Relaxed surfaces of Ti2Ge3As (Cmcm)

Miller indices refer to the conventional cell with roughly a = 3.6 Å, b = 29.6 Å, c = 3.6 Å. A slab's termination, or an adsorbate's site, needn't be the most stable one. Unless it was free, the lattice is the bulk crystal's, which may come from another functional.

A (010) slab (2 As, 6 Ge and 4 Ti atoms), relaxed in r2SCAN:
12
Lattice="3.5998 0 0 0 3.6124 0 0 0 27.9507" pbc="T T F"
As 0 0.903 7.467
Ti 1.8 2.709 8.263
Ge 1.8 0.903 10.349
Ge 0 2.709 10.342
Ti 0 0.903 12.437
Ge 1.8 2.709 13.078
Ge 1.8 0.903 14.873
Ti 0 2.709 15.514
Ge 0 0.903 17.608
Ge 1.8 2.709 17.601
Ti 1.8 0.903 19.687
As 0 2.709 20.484
